Relaxed structures from a DFT study of Si on Ga's site at the Ga core of the 90° Shockley partial in GaAs (F-43m)

They can include metastable forms and reference structures, such as a clean host or a free molecule. Learned potentials proposed many of the starting structures, and made any amorphous part.

The defect in the dipole's cell (As288Ga287Si, net moment 1 μB), relaxed in r2SCAN:
576
Lattice="19.6274 -19.6999 0.0151 21.968 19.6999 -0.0305 0 0 16.0337" pbc="T T T"
Ga 22.721 -15.993 0.009
As 22.622 -13.536 0.007
Ga 17.999 -12.708 0.009
As 10.98 -10.255 0.017
As 17.968 -10.246 0.008
As 24.878 -10.232 0.003
Ga 20.29 -9.432 0.008
As 20.327 -6.973 0.01
As 27.203 -6.986 0.006
Ga 29.51 -6.197 0.023
Ga 8.594 -6.122 0.013
Ga 15.7 -6.148 0.004
Ga 22.647 -6.149 0.01
As 8.495 -3.663 0.014
As 15.832 -3.685 0.004
As 22.772 -3.69 0.011
As 29.563 -3.743 0.02
Ga 3.809 -2.866 0.011
Ga 18.198 -2.872 0.009
Ga 25.097 -2.862 0.011
As 18.548 -0.427 0.011
Ga 1.107 0.418 0.017
Ga 20.876 0.424 0.002
As 35.444 2.821 -0.007
As 21.152 2.873 0.006
As 14.357 2.97 0.012
Ga 16.669 3.738 0.011
Ga 23.488 3.707 0.007
Ga 37.753 3.707 -0.019
As 30.603 6.105 0.02
As 16.7 6.172 0.01
As 23.588 6.163 0.004
Ga 19.002 6.983 0.003
Ga 25.92 6.974 0.007
Ga 32.939 6.954 -0.007
As 12.133 9.412 -0.008
As 19.02 9.43 0.002
As 25.949 9.436 -0.001
Ga 14.434 10.194 0.017
Ga 21.319 10.261 -0.006
Ga 28.275 10.258 0.007
As 14.411 12.626 0.047
As 21.28 12.716 -0.014
As 28.246 12.724 -0.009
Ga 16.69 13.461 -0.02
Ga 23.582 13.543 -0.015
As 23.474 15.998 -0.027
As 3.449 -0.415 0.076
Ga 7.933 0.41 0.061
Ga 30.593 3.618 0.069
Ga 31.879 -3.026 0.183
Si 13.946 0.651 0.28
As 32.445 -0.635 0.641
Ga 11.648 0.612 1.293
As 34.721 -0.626 1.724
As 12.223 -3.579 1.845
Ga 12.173 -6.066 1.941
As 10.976 2.928 1.882
Ga 8.699 7.017 1.948
As 16.98 -16.817 2.005
Ga 19.283 -15.983 2.012
As 19.169 -13.529 2.011
As 26.043 -13.502 1.99
Ga 14.471 -12.746 2.012
Ga 21.474 -12.71 2.01
As 14.467 -10.261 2.007
As 21.441 -10.255 2.01
As 28.305 -10.254 1.993
Ga 30.612 -9.499 2.007
Ga 9.816 -9.396 2.026
Ga 16.8 -9.432 2.015
Ga 23.743 -9.425 2.011
As 30.602 -7.073 2.019
As 16.841 -6.961 2.021
As 23.775 -6.974 2.012
As 9.824 -6.902 2.013
Ga 19.181 -6.153 2.016
Ga 26.082 -6.16 2.01
As 5.024 -3.67 2.023
As 19.311 -3.691 2.024
As 26.187 -3.705 2.015
Ga 35.117 -3.041 1.986
Ga 21.654 -2.857 2.014
Ga 28.5 -2.911 2.036
Ga 14.649 -2.817 1.962
As 28.823 -0.457 1.996
As 15.194 -0.362 2.027
As 21.984 -0.41 2.002
Ga 17.518 0.437 2.021
Ga 24.354 0.421 1.968
Ga 39.275 0.43 1.963
As 4.238 2.874 1.997
As 17.732 2.883 2.021
As 24.647 2.871 2
Ga 34.151 3.572 1.996
Ga 20.042 3.708 2.013
Ga 27.026 3.659 2.016
Ga 6.489 3.759 1.962
Ga 13.208 3.82 2.005
As 27.093 6.133 2.004
As 34.104 6.075 1.989
As 13.276 6.234 2
As 20.133 6.159 2.008
Ga 29.441 6.937 2.037
Ga 15.58 6.986 2.017
Ga 22.444 6.99 2.007
As 15.582 9.417 2.024
As 22.474 9.447 2.001
As 29.463 9.427 2.01
Ga 17.872 10.24 2.006
Ga 24.79 10.272 2.001
As 17.832 12.686 2
As 24.761 12.733 1.993
Ga 20.116 13.523 1.991
Ga 27.079 13.569 1.998
As 20.006 15.976 1.975
Ga 22.284 16.817 1.975
As 21.962 19.274 1.98
Ga 32.899 -6.326 2.09
Ga 7.341 -2.792 2.061
Ga 4.649 0.426 2.061
As 31.716 2.781 2.111
As 32.881 -3.91 2.184
As 7.037 -0.338 2.194
Ga 31.117 0.389 2.394
As 11.77 -0.368 3.613
Ga 11.182 -2.763 3.909
As 38.084 -0.431 3.905
Ga 35.696 0.405 3.862
Ga 9.857 3.797 3.932
As 9.848 6.228 3.937
As 20.439 -16.821 4.014
Ga 22.729 -15.99 4.019
As 15.674 -13.545 4.012
As 22.618 -13.539 4.015
Ga 17.996 -12.717 4.014
Ga 24.908 -12.712 4.01
As 10.981 -10.265 4.023
As 17.97 -10.255 4.014
As 24.868 -10.266 4.012
Ga 27.163 -9.462 4.003
Ga 13.303 -9.391 4.003
Ga 20.29 -9.437 4.014
As 20.329 -6.979 4.015
As 27.166 -7.029 4.015
As 13.32 -6.898 3.981
Ga 29.469 -6.284 4.021
Ga 15.672 -6.096 4.012
Ga 22.645 -6.148 4.015
Ga 8.671 -6.006 4.025
As 29.491 -3.87 4.033
As 36.238 -3.771 4.019
As 22.769 -3.694 4.014
As 15.765 -3.616 4.021
As 8.696 -3.495 4.027
Ga 3.783 -2.876 4.015
Ga 25.09 -2.867 4.019
Ga 18.158 -2.848 4.018
As 3.447 -0.42 4.013
As 25.384 -0.42 4.003
Ga 1.127 0.424 3.99
Ga 20.86 0.422 4.023
Ga 27.72 0.366 4.024
As 28.157 2.817 4.041
As 14.295 2.884 3.979
As 21.16 2.872 4.013
As 35.41 2.851 3.985
As 7.574 2.997 3.988
Ga 16.593 3.696 4.019
Ga 23.499 3.7 4.008
Ga 37.746 3.694 3.972
As 16.687 6.144 4.019
As 23.6 6.163 4.005
Ga 32.939 6.939 4.003
Ga 12.137 7.014 4.006
Ga 18.989 6.966 4.012
Ga 25.933 6.985 4.005
As 12.131 9.44 4.01
As 19.014 9.416 4.007
As 25.971 9.457 4
Ga 14.44 10.195 4.037
Ga 21.312 10.252 4.005
Ga 28.303 10.297 4.007
As 21.273 12.707 3.996
As 28.306 12.784 3.996
Ga 16.687 13.481 4.011
Ga 23.573 13.533 3.993
As 23.456 15.987 3.982
Ga 18.851 16.817 3.971
As 18.499 -0.404 4.073
Ga 14.039 0.425 4.061
Ga 30.572 3.595 4.121
As 30.599 6.088 4.065
As 14.422 12.619 4.07
Ga 31.742 -3.033 4.172
Ga 8.063 0.606 4.282
As 31.33 -0.666 4.585
Ga 10.305 0.604 5.307
As 28.919 -0.535 5.931
As 34.833 -0.48 5.932
Ga 39.25 0.417 5.924
As 10.946 2.919 5.907
As 16.957 -16.825 6.011
Ga 19.268 -15.994 6.017
As 19.159 -13.537 6.021
As 26.045 -13.5 6.025
Ga 14.502 -12.707 6.015
Ga 21.467 -12.718 6.02
As 21.432 -10.261 6.021
As 28.311 -10.258 6.002
As 14.481 -10.236 6.004
Ga 30.611 -9.475 6.029
Ga 9.816 -9.398 6.026
Ga 16.809 -9.416 6.012
Ga 23.734 -9.433 6.014
As 16.844 -6.951 6.006
As 23.76 -6.984 6.021
As 30.605 -7.048 6.037
As 9.825 -6.904 6.026
Ga 26.066 -6.177 6.02
Ga 12.169 -6.056 6.005
Ga 19.182 -6.149 6.015
As 5 -3.7 6.01
As 19.307 -3.694 6.013
As 26.152 -3.735 6.029
As 12.223 -3.564 6.003
Ga 21.647 -2.863 6.015
Ga 28.44 -2.913 6.005
Ga 35.084 -2.944 6.011
Ga 7.303 -2.811 6.012
As 21.964 -0.416 6.02
Ga 24.291 0.429 6.009
As 4.234 2.88 6.01
As 17.702 2.866 6.022
As 24.625 2.877 6.019
Ga 13.23 3.724 5.99
Ga 20.023 3.69 6.013
Ga 26.988 3.693 6.017
Ga 34.219 3.674 6.029
Ga 6.497 3.761 6.017
As 20.128 6.148 6.014
As 34.151 6.143 6.006
As 13.259 6.168 5.997
As 27.078 6.158 6.017
Ga 8.709 7.004 5.962
Ga 15.558 6.964 6.024
Ga 22.442 6.976 6.009
Ga 29.423 6.963 6.042
As 15.577 9.401 6.038
As 22.472 9.434 6.006
As 29.457 9.444 6.018
Ga 17.871 10.224 6.011
Ga 24.787 10.257 6.004
As 17.84 12.668 6.004
As 24.752 12.716 5.995
Ga 20.117 13.53 5.997
Ga 27.067 13.545 5.993
As 20.008 15.987 5.982
Ga 22.288 16.827 5.984
As 21.979 19.287 5.961
Ga 32.901 -6.283 6.085
As 32.872 -3.856 6.147
Ga 14.63 -2.78 6.06
As 6.751 -0.401 6.09
Ga 4.471 0.417 6.051
Ga 17.322 0.425 6.079
As 31.9 2.795 6.133
As 14.93 -0.33 6.198
Ga 32.575 0.403 6.359
As 10.203 -0.389 7.62
Ga 10.808 -2.777 7.91
Ga 27.764 0.391 7.902
Ga 35.95 0.39 7.892
Ga 9.868 3.774 7.923
As 20.431 -16.823 8.022
Ga 22.721 -15.993 8.024
As 15.678 -13.531 8.023
As 22.623 -13.536 8.023
Ga 17.996 -12.704 8.026
Ga 24.905 -12.675 8.017
As 10.977 -10.259 8.034
As 17.962 -10.24 8.024
As 24.879 -10.233 8.019
Ga 13.308 -9.42 8.011
Ga 20.284 -9.43 8.024
Ga 27.183 -9.433 8.006
As 20.315 -6.972 8.027
As 27.202 -6.988 8.02
As 13.349 -6.944 7.988
Ga 22.633 -6.151 8.025
Ga 29.506 -6.195 8.037
Ga 8.593 -6.119 8.03
Ga 15.695 -6.137 8.019
As 36.234 -3.796 7.997
As 8.501 -3.662 8.03
As 15.822 -3.678 8.018
As 22.745 -3.695 8.029
As 29.553 -3.744 8.028
Ga 3.811 -2.865 8.026
Ga 18.183 -2.868 8.024
Ga 25.063 -2.861 8.019
As 18.522 -0.425 8.025
As 25.392 -0.419 8.005
As 38.244 -0.437 7.971
Ga 1.11 0.418 8.033
Ga 20.845 0.422 8.011
As 28.154 2.837 8.009
As 35.445 2.824 8.012
As 7.628 2.88 7.997
As 21.144 2.869 8.022
As 14.366 3.001 8.017
Ga 23.48 3.704 8.02
Ga 37.753 3.71 7.999
Ga 16.648 3.756 8.024
As 30.596 6.085 8.038
As 9.842 6.206 7.961
As 16.716 6.187 8.026
As 23.586 6.16 8.019
Ga 32.93 6.946 8.009
Ga 12.137 6.987 7.997
Ga 19.011 6.994 8.018
Ga 25.916 6.975 8.022
As 12.134 9.414 8.005
As 19.027 9.438 8.018
As 25.948 9.437 8.015
Ga 14.431 10.208 8.041
Ga 21.325 10.265 8.01
Ga 28.274 10.257 8.023
As 21.283 12.719 8.002
As 28.246 12.723 8.007
Ga 16.689 13.465 8.003
Ga 23.585 13.544 8
As 23.476 15.999 7.989
Ga 18.853 16.798 7.992
As 3.452 -0.414 8.09
Ga 7.913 0.402 8.066
Ga 30.564 3.587 8.086
As 14.406 12.643 8.077
Ga 31.861 -3.016 8.204
Ga 13.889 0.623 8.298
As 32.406 -0.625 8.675
Ga 11.64 0.61 9.307
As 34.702 -0.615 9.739
As 12.233 -3.57 9.866
As 10.967 2.929 9.908
As 16.985 -16.816 10.022
Ga 19.286 -15.981 10.028
As 19.169 -13.528 10.026
As 26.045 -13.504 10.006
Ga 14.466 -12.748 10.028
Ga 21.475 -12.711 10.026
As 14.462 -10.263 10.023
As 21.438 -10.256 10.024
As 28.307 -10.257 10.007
Ga 30.617 -9.51 10.023
Ga 9.814 -9.395 10.042
Ga 16.794 -9.427 10.034
Ga 23.74 -9.429 10.025
As 30.606 -7.084 10.026
As 16.829 -6.954 10.043
As 23.767 -6.978 10.025
As 9.825 -6.901 10.03
Ga 19.169 -6.151 10.035
Ga 26.074 -6.169 10.021
Ga 12.172 -6.055 9.957
As 5.025 -3.67 10.039
As 19.289 -3.69 10.046
As 26.161 -3.715 10.019
Ga 35.102 -3.029 10.008
Ga 21.629 -2.86 10.033
Ga 28.468 -2.923 10.029
Ga 14.671 -2.807 10.003
As 28.74 -0.465 9.962
As 21.916 -0.41 10.037
Ga 24.259 0.428 9.997
Ga 39.292 0.432 9.986
As 4.236 2.873 10.013
As 17.721 2.868 10.027
As 24.627 2.872 10.023
Ga 34.147 3.565 10.013
Ga 20.026 3.7 10.029
Ga 27.005 3.674 10.024
Ga 6.488 3.756 9.974
Ga 13.206 3.824 9.984
As 27.083 6.143 10.026
As 34.097 6.069 10.005
As 13.272 6.239 10.022
As 20.133 6.154 10.023
Ga 29.436 6.934 10.049
Ga 8.702 7.014 9.961
Ga 15.577 6.986 10.027
Ga 22.442 6.987 10.023
As 15.584 9.418 10.04
As 22.475 9.445 10.017
As 29.462 9.426 10.026
Ga 17.874 10.24 10.023
Ga 24.79 10.272 10.017
As 17.836 12.685 10.017
As 24.762 12.733 10.009
Ga 20.12 13.523 10.008
Ga 27.079 13.569 10.013
As 20.012 15.975 9.994
Ga 22.29 16.816 9.993
As 21.975 19.274 10.001
Ga 32.891 -6.301 10.122
Ga 7.343 -2.793 10.075
As 15.204 -0.399 10.104
Ga 4.65 0.426 10.077
Ga 17.494 0.414 10.057
As 31.7 2.758 10.137
As 32.852 -3.872 10.228
As 7.035 -0.339 10.21
Ga 31.003 0.38 10.413
As 11.744 -0.366 11.64
Ga 11.178 -2.758 11.924
As 38.088 -0.43 11.919
Ga 27.643 0.395 11.939
Ga 35.701 0.409 11.865
Ga 9.85 3.806 11.931
As 20.441 -16.821 12.031
Ga 22.731 -15.992 12.036
As 15.675 -13.543 12.027
As 22.618 -13.542 12.03
Ga 17.996 -12.716 12.029
Ga 24.908 -12.718 12.024
As 10.979 -10.266 12.039
As 17.969 -10.256 12.029
As 24.864 -10.273 12.027
Ga 27.16 -9.475 12.017
Ga 13.301 -9.393 12.019
Ga 20.289 -9.439 12.029
As 20.325 -6.981 12.031
As 27.157 -7.044 12.025
As 13.318 -6.901 11.998
Ga 29.467 -6.332 12.028
Ga 22.641 -6.153 12.029
Ga 15.669 -6.1 12.049
Ga 8.67 -6.006 12.039
As 29.454 -3.92 12.017
As 36.239 -3.769 12.03
As 22.758 -3.698 12.029
As 8.695 -3.496 12.044
Ga 3.787 -2.876 12.031
Ga 25.075 -2.874 12.023
As 3.458 -0.419 12.037
As 25.335 -0.421 12.01
Ga 1.138 0.424 12.012
As 28.145 2.825 12.049
As 14.288 2.876 11.976
As 21.153 2.873 12.033
As 35.416 2.853 11.999
As 7.57 2.998 12.005
Ga 16.587 3.689 12.018
Ga 23.489 3.707 12.026
Ga 37.752 3.697 11.987
As 16.686 6.138 12.028
As 9.845 6.233 11.959
As 23.596 6.168 12.026
Ga 32.937 6.938 12.019
Ga 12.138 7.006 12.028
Ga 18.987 6.962 12.024
Ga 25.928 6.992 12.025
As 12.132 9.433 12.033
As 19.015 9.412 12.022
As 25.969 9.461 12.019
Ga 21.313 10.25 12.021
Ga 28.302 10.298 12.022
As 21.275 12.705 12.013
As 28.305 12.784 12.011
Ga 16.689 13.481 12.026
Ga 23.576 13.533 12.01
As 23.461 15.987 11.999
Ga 18.853 16.817 11.986
As 15.758 -3.622 12.068
Ga 18.149 -2.85 12.051
As 18.49 -0.405 12.115
Ga 14.02 0.418 12.075
Ga 20.842 0.425 12.073
Ga 30.569 3.6 12.135
As 30.595 6.091 12.081
Ga 14.44 10.191 12.051
As 14.425 12.617 12.083
Ga 31.667 -3.048 12.233
Ga 8.057 0.609 12.299
As 31.147 -0.643 12.742
Ga 10.297 0.601 13.322
As 28.863 -0.621 13.796
As 34.795 -0.481 13.913
Ga 39.253 0.419 13.937
As 10.925 2.919 13.917
As 16.96 -16.825 14.026
Ga 19.27 -15.995 14.033
As 19.159 -13.538 14.036
As 26.042 -13.501 14.043
Ga 14.506 -12.706 14.031
Ga 21.467 -12.72 14.036
As 21.431 -10.265 14.036
As 28.308 -10.258 14.021
As 14.483 -10.236 14.02
Ga 30.611 -9.482 14.049
Ga 9.815 -9.4 14.043
Ga 16.813 -9.424 14.032
Ga 23.733 -9.44 14.03
As 16.852 -6.961 14.029
As 23.757 -6.991 14.035
As 9.823 -6.907 14.042
Ga 19.188 -6.153 14.036
Ga 26.064 -6.198 14.033
Ga 12.168 -6.068 14.022
As 26.13 -3.753 14.037
As 4.999 -3.7 14.028
As 19.317 -3.697 14.033
As 12.207 -3.576 14.021
Ga 28.434 -3.025 14.009
Ga 21.658 -2.864 14.038
Ga 35.081 -2.945 14.015
Ga 7.303 -2.813 14.027
As 21.987 -0.417 14.048
Ga 24.312 0.436 14.037
As 4.234 2.879 14.03
As 17.704 2.875 14.031
As 24.624 2.882 14.036
Ga 13.209 3.696 13.976
Ga 20.029 3.696 14.033
Ga 26.985 3.694 14.029
Ga 34.233 3.682 14.042
Ga 6.496 3.76 14.034
As 13.261 6.145 14.025
As 34.154 6.148 14.021
As 20.126 6.151 14.031
As 27.079 6.158 14.034
Ga 8.705 7.006 13.98
Ga 15.558 6.951 14.032
Ga 22.44 6.98 14.029
As 15.577 9.389 14.049
As 22.471 9.436 14.025
As 29.456 9.448 14.034
Ga 17.871 10.217 14.025
Ga 24.787 10.259 14.023
As 17.842 12.662 14.018
As 24.752 12.717 14.014
Ga 20.118 13.527 14.013
Ga 27.068 13.545 14.01
As 20.011 15.985 13.995
Ga 22.291 16.826 14
As 21.98 19.286 13.977
As 30.604 -7.055 14.056
Ga 32.901 -6.295 14.095
Ga 14.603 -2.798 14.108
As 6.765 -0.4 14.121
Ga 4.481 0.417 14.078
Ga 17.338 0.441 14.12
As 31.908 2.815 14.147
Ga 29.423 6.969 14.058
As 32.87 -3.864 14.158
As 14.904 -0.311 14.269
Ga 32.558 0.426 14.416
As 10.234 -0.39 15.637
Ga 10.801 -2.788 15.927
Ga 35.929 0.382 15.887
Ga 9.867 3.782 15.934
As 20.43 -16.823 16.041
As 15.679 -13.532 16.04
Ga 24.903 -12.674 16.035
Ga 13.313 -9.423 16.029
Ga 27.182 -9.431 16.026
As 13.352 -6.948 16.005
As 36.237 -3.798 16
As 25.513 -0.42 15.978
As 38.23 -0.438 15.973
Ga 27.916 0.407 15.96
As 7.63 2.885 16.017
As 28.19 2.852 16.009
As 9.838 6.21 15.981
Ga 12.134 6.984 16.014
Ga 18.854 16.798 16.001
